Relaxed crystal structures

K2ZnGeTe4 (I-42m), relaxed in r2SCAN+rVV10:
{"group": "I-42m", "cell": {"a": 8.5, "c": 6.942}, "sites": [["K", "4c", 0, 0.5, 0], ["Zn", "2a", 0, 0, 0], ["Ge", "2b", 0, 0, 0.5], ["Te", "8i", 0.1665, 0.1665, 0.2586]]}

K2ZnSnTe4 (I-42m), relaxed in r2SCAN+rVV10:
{"group": "I-42m", "cell": {"a": 8.568, "c": 7.097}, "sites": [["K", "4c", 0, 0.5, 0], ["Zn", "2a", 0, 0, 0], ["Sn", "2b", 0, 0, 0.5], ["Te", "8i", 0.1721, 0.1721, 0.243]]}
